Relaxed structures from a DFT study of these cases:
- the reaction O-[C3H9Si]* + MoCl5 → O-MoCl4* + [C3H9Si]Cl at a full inhibitor layer of (dimethylamino)trimethylsilane (bound by SiMe3(NMe2) + H* → SiC3H9* + C2H7N; 0.7 per nm²) on methylated amorphous SiO2 (a model of SiOCH), with 2.8 Si-CH3 and 1.4 OH per nm²
- the reaction O-H* + MoCl5 → O-MoCl4* + HCl at a full inhibitor layer of (dimethylamino)trimethylsilane (bound by SiMe3(NMe2) + H* → SiC3H9* + C2H7N; 0.7 per nm²) on methylated amorphous SiO2 (a model of SiOCH), with 2.8 Si-CH3 and 1.4 OH per nm²
- MoCl5 adsorbed on a full inhibitor layer of (dimethylamino)trimethylsilane (bound by SiMe3(NMe2) + H* → SiC3H9* + C2H7N; 0.7 per nm²) on methylated amorphous SiO2 (a model of SiOCH), with 2.8 Si-CH3 and 1.4 OH per nm²

They can include metastable forms and reference structures, such as a clean host or a free molecule. Learned potentials proposed many of the starting structures, and made any amorphous part.

A slab (C7H28O56Si30), relaxed in r2SCAN+rVV10 with the first 34 atoms held:
121
Lattice="12.0481 0 0 -0.1842 12.0409 0 0 0 27.5" pbc="T T F"
H 6.495 8.504 6
H 1.397 2.37 6.221
H 5.891 4.253 6.189
H 11.44 11.547 6.235
O 0.269 11.591 6.618
O 0.771 2.226 6.933
O 8.161 3.645 7.092
H 10.633 4.226 7.212
Si 6.606 3.958 7.436
Si 6.571 8.685 7.449
Si 0.771 0.764 7.654
O 7.192 10.182 7.743
H 2.94 4.14 7.884
Si 9.444 3.98 8.027
O 5.941 2.668 8.148
O 7.549 7.546 8.092
O 5.076 8.57 8.086
O 2.237 0.405 8.21
O 6.488 5.182 8.481
O 9.145 0.083 8.704
O 11.695 0.874 8.784
O 9.067 5.368 8.81
O 3.884 10.753 8.875
O 9.703 2.679 8.951
Si 7.654 6.183 8.968
Si 7.948 10.878 9
Si 3.326 0.06 9.347
Si 10.2 1.178 9.301
Si 4.285 9.267 9.312
O 8.806 9.659 9.647
O 2.968 8.441 9.835
O 6.863 11.426 10.101
O 5.329 9.28 10.562
O 2.308 11.819 10.685
Si 3.016 4.299 9.331
O 3.014 5.894 9.467
O 4.473 1.164 9.664
Si 5.368 2.515 9.671
O 4.384 3.745 9.99
O 1.803 3.605 10.156
O 7.304 6.467 10.514
Si 2.85 7.023 10.58
O 6.539 2.631 10.81
O 10.325 1.086 10.904
Si 9.203 9.482 11.212
O 1.41 6.788 11.292
O 11.729 3.255 11.547
O 10.681 10.031 11.472
O 4.136 7.032 11.583
Si 1.299 3.316 11.67
O 9.02 7.968 11.72
Si 7.092 11.467 11.715
Si 10.472 2.324 11.937
O 9.046 3.15 11.883
Si 7.674 7.093 11.949
Si 4.97 8.401 11.917
Si 7.58 2.412 12.039
Si 2.006 0.297 12.13
O 7.933 0.847 12.058
O 8.176 10.351 12.097
O 1.973 1.931 12.215
O 0.315 11.839 12.333
O 6.41 7.966 12.517
O 1.679 4.573 12.654
O 5.864 11.269 12.747
Si 1.154 6.122 12.756
Si 11.435 10.608 12.777
O 3.978 9.249 12.866
O 7.997 5.96 13.028
O 0.287 9.359 13.267
O 2.738 11.618 13.258
O 10.776 1.807 13.425
O 11.692 6.135 13.356
O 7.071 2.756 13.541
H 9.214 3.891 13.735
O 1.927 7.169 13.747
O 10.405 11.231 13.878
Si 3.357 10.281 13.953
Si 1.133 8.484 14.338
Si 5.963 11.249 14.413
Si 10.325 0.687 14.508
O 9.181 4.287 14.617
Si 8.498 5.772 14.568
H 7.068 9.117 14.677
O 8.77 0.994 14.81
H 8.274 10.392 14.751
O 6.221 0.728 14.938
Si 7.383 1.856 14.906
Si 11.288 6.505 14.929
O 9.696 6.823 14.947
O 2.265 9.501 14.876
O 4.526 10.718 14.95
C 7.265 10.123 15.051
H 2.293 1.133 15.295
H 1.425 2.668 15.346
H 6.238 5.425 15.434
O 0.048 7.877 15.372
C 7.093 6.038 15.72
H 6.785 7.085 15.674
H 11.384 4.209 15.789
O 11.162 0.834 15.85
C 1.785 1.838 15.958
H 0.856 5.083 16.077
C 11.815 5.168 16.075
H 7.212 10.101 16.142
C 7.269 2.758 16.499
H 2.537 2.232 16.646
H 6.344 3.33 16.572
H 8.115 3.415 16.677
H 1.102 10.756 16.702
H 7.355 5.815 16.754
Si 0.39 1.019 16.883
H 11.504 5.401 17.096
H 7.247 1.996 17.283
C 0.702 11.381 17.502
H -0.149 10.859 17.946
H 11.485 3.042 17.958
C 11.836 2.067 18.299
H 1.478 11.465 18.268
H 11.009 1.574 18.816
H 0.584 2.234 19.028

A slab (C7Cl5H28MoO56Si30, net moment 1 μB), relaxed in r2SCAN+rVV10 with the first 34 atoms held:
127
Lattice="12.0481 0 0 -0.1842 12.0409 0 0 0 27.5" pbc="T T F"
H 6.495 8.504 6
H 1.397 2.37 6.221
H 5.891 4.253 6.189
H 11.44 11.547 6.235
O 0.269 11.591 6.618
O 0.771 2.226 6.933
O 8.161 3.645 7.092
H 10.633 4.226 7.212
Si 6.606 3.958 7.436
Si 6.571 8.685 7.449
Si 0.771 0.764 7.654
O 7.192 10.182 7.743
H 2.94 4.14 7.884
Si 9.444 3.98 8.027
O 5.941 2.668 8.148
O 7.549 7.546 8.092
O 5.076 8.57 8.086
O 2.237 0.405 8.21
O 6.488 5.182 8.481
O 9.145 0.083 8.704
O 11.695 0.874 8.784
O 9.067 5.368 8.81
O 3.884 10.753 8.875
O 9.703 2.679 8.951
Si 7.654 6.183 8.968
Si 7.948 10.878 9
Si 3.326 0.06 9.347
Si 10.2 1.178 9.301
Si 4.285 9.267 9.312
O 8.806 9.659 9.647
O 2.968 8.441 9.835
O 6.863 11.426 10.101
O 5.329 9.28 10.562
O 2.308 11.819 10.685
Si 3.012 4.298 9.33
O 3.024 5.893 9.46
O 4.476 1.162 9.664
Si 5.364 2.516 9.667
O 4.377 3.741 9.991
O 1.797 3.6 10.154
O 7.307 6.468 10.515
Si 2.859 7.021 10.575
O 6.542 2.65 10.796
O 10.331 1.089 10.905
Si 9.206 9.482 11.212
O 1.416 6.779 11.274
O 10.69 10.019 11.474
O 11.737 3.251 11.572
O 4.142 7.033 11.58
Si 1.311 3.31 11.675
O 9.018 7.972 11.723
Si 7.095 11.471 11.714
Si 10.474 2.324 11.939
O 9.049 3.152 11.89
Si 4.972 8.403 11.92
O 7.93 0.86 12.027
Si 7.573 2.422 12.026
Si 7.673 7.093 11.953
Si 2.012 0.287 12.138
O 8.191 10.368 12.097
O 1.979 1.922 12.219
O 0.321 11.824 12.34
O 6.414 7.973 12.518
O 1.706 4.568 12.647
Si 1.167 6.115 12.739
Si 11.457 10.579 12.778
O 5.876 11.28 12.757
O 3.989 9.252 12.874
O 7.991 5.957 13.029
O 11.698 6.119 13.312
O 0.295 9.333 13.277
O 2.744 11.607 13.259
O 10.764 1.783 13.43
O 7.038 2.762 13.52
H 9.214 3.898 13.67
O 1.945 7.155 13.729
O 10.416 11.203 13.882
Si 3.353 10.272 13.967
Si 1.146 8.457 14.35
Si 10.232 0.645 14.436
Si 5.951 11.265 14.425
O 9.182 4.253 14.57
Si 8.51 5.746 14.562
O 8.681 0.926 14.699
H 8.252 10.331 14.705
H 6.976 9.13 14.837
O 6.156 0.761 14.936
Si 7.345 1.862 14.883
Si 11.307 6.448 14.9
O 9.718 6.78 14.936
O 2.274 9.476 14.882
H 4.322 2.723 15.019
O 4.522 10.72 14.961
C 7.253 10.155 15.092
H 2.941 3.809 15.183
H 6.254 5.409 15.429
O 0.07 7.807 15.359
C 3.779 3.359 15.72
H 11.48 4.113 15.69
C 7.121 5.997 15.734
H 6.83 7.05 15.729
O 10.943 0.832 15.895
H 4.437 4.171 16.042
H 0.918 5.047 15.957
C 11.874 5.084 15.987
H 7.278 10.239 16.181
Cl 1.684 1.149 16.283
C 7.392 2.723 16.498
H 8.304 3.297 16.636
H 6.53 3.368 16.657
H 7.39 5.733 16.757
H 11.583 5.268 17.024
Cl 11.672 10.29 17.055
H 4.858 0.6 17.167
Si 3.171 2.395 17.187
H 7.369 1.937 17.258
Mo 11.386 0.443 17.627
C 4.392 1.221 17.932
H 1.58 4.092 18.037
Cl 10.973 2.634 18.316
H 5.174 1.771 18.462
C 2.375 3.478 18.457
Cl 9.21 11.847 18.468
H 3.89 0.572 18.652
H 3.143 4.144 18.864
H 1.956 2.899 19.28
Cl 0.794 0.23 19.384

A slab (C4Cl4H19MoO56Si29, net moment 1 μB), relaxed in r2SCAN+rVV10 with the first 34 atoms held:
113
Lattice="12.0481 0 0 -0.1842 12.0409 0 0 0 27.5" pbc="T T F"
H 6.495 8.504 6
H 1.397 2.37 6.221
H 5.891 4.253 6.189
H 11.44 11.547 6.235
O 0.269 11.591 6.618
O 0.771 2.226 6.933
O 8.161 3.645 7.092
H 10.633 4.226 7.212
Si 6.606 3.958 7.436
Si 6.571 8.685 7.449
Si 0.771 0.764 7.654
O 7.192 10.182 7.743
H 2.94 4.14 7.884
Si 9.444 3.98 8.027
O 5.941 2.668 8.148
O 7.549 7.546 8.092
O 5.076 8.57 8.086
O 2.237 0.405 8.21
O 6.488 5.182 8.481
O 9.145 0.083 8.704
O 11.695 0.874 8.784
O 9.067 5.368 8.81
O 3.884 10.753 8.875
O 9.703 2.679 8.951
Si 7.654 6.183 8.968
Si 7.948 10.878 9
Si 3.326 0.06 9.347
Si 10.2 1.178 9.301
Si 4.285 9.267 9.312
O 8.806 9.659 9.647
O 2.968 8.441 9.835
O 6.863 11.426 10.101
O 5.329 9.28 10.562
O 2.308 11.819 10.685
Si 3.016 4.3 9.33
O 3.008 5.893 9.472
O 4.472 1.165 9.661
Si 5.365 2.515 9.669
O 4.386 3.748 9.989
O 1.806 3.59 10.146
O 7.31 6.462 10.518
Si 2.85 7.025 10.584
O 6.532 2.622 10.811
O 10.329 1.094 10.903
Si 9.206 9.479 11.211
O 1.409 6.793 11.296
O 11.73 3.278 11.535
O 10.688 10.022 11.475
O 4.138 7.034 11.582
Si 1.305 3.316 11.664
O 9.02 7.968 11.719
Si 7.096 11.466 11.716
Si 10.465 2.358 11.902
O 9.033 3.165 11.857
Si 4.968 8.405 11.922
Si 7.574 2.412 12.037
Si 7.674 7.092 11.955
Si 2.013 0.29 12.138
O 7.941 0.848 12.064
O 8.192 10.361 12.095
O 1.956 1.924 12.213
O 0.324 11.819 12.347
O 6.411 7.97 12.516
O 1.701 4.571 12.638
O 5.873 11.261 12.747
Si 1.167 6.117 12.759
Si 11.448 10.584 12.781
O 3.975 9.251 12.87
O 8.002 5.967 13.041
O 0.262 9.333 13.307
O 2.751 11.616 13.257
O 10.755 1.826 13.393
O 11.71 6.108 13.368
O 7.079 2.759 13.541
H 9.197 3.9 13.725
O 1.942 7.165 13.744
O 10.404 11.232 13.878
Si 3.357 10.281 13.967
Si 10.274 0.692 14.418
Si 1.142 8.464 14.364
Si 5.969 11.241 14.417
O 9.169 4.274 14.615
Si 8.505 5.771 14.582
H 7.056 9.113 14.749
H 8.284 10.369 14.719
O 8.771 1.011 14.841
O 6.223 0.728 14.922
Si 7.361 1.873 14.92
O 2.264 9.497 14.881
Si 11.31 6.458 14.95
O 9.722 6.798 14.958
O 4.539 10.704 14.953
C 7.281 10.133 15.064
O 0.076 7.826 15.397
H 6.242 5.449 15.457
C 7.11 6.047 15.741
H 6.817 7.098 15.709
O 11.233 0.904 15.752
H 11.42 4.14 15.761
H 0.872 5.027 16.094
C 11.83 5.099 16.075
H 7.269 10.168 16.156
C 7.241 2.763 16.512
Cl 2.038 0.686 16.629
H 6.312 3.329 16.585
H 8.083 3.423 16.699
H 7.375 5.812 16.772
H 11.499 5.299 17.097
Mo 11.901 0.364 17.333
H 7.222 1.997 17.291
Cl 0.154 10.251 17.724
Cl 9.574 12.014 18.163
Cl 0.18 1.874 18.967
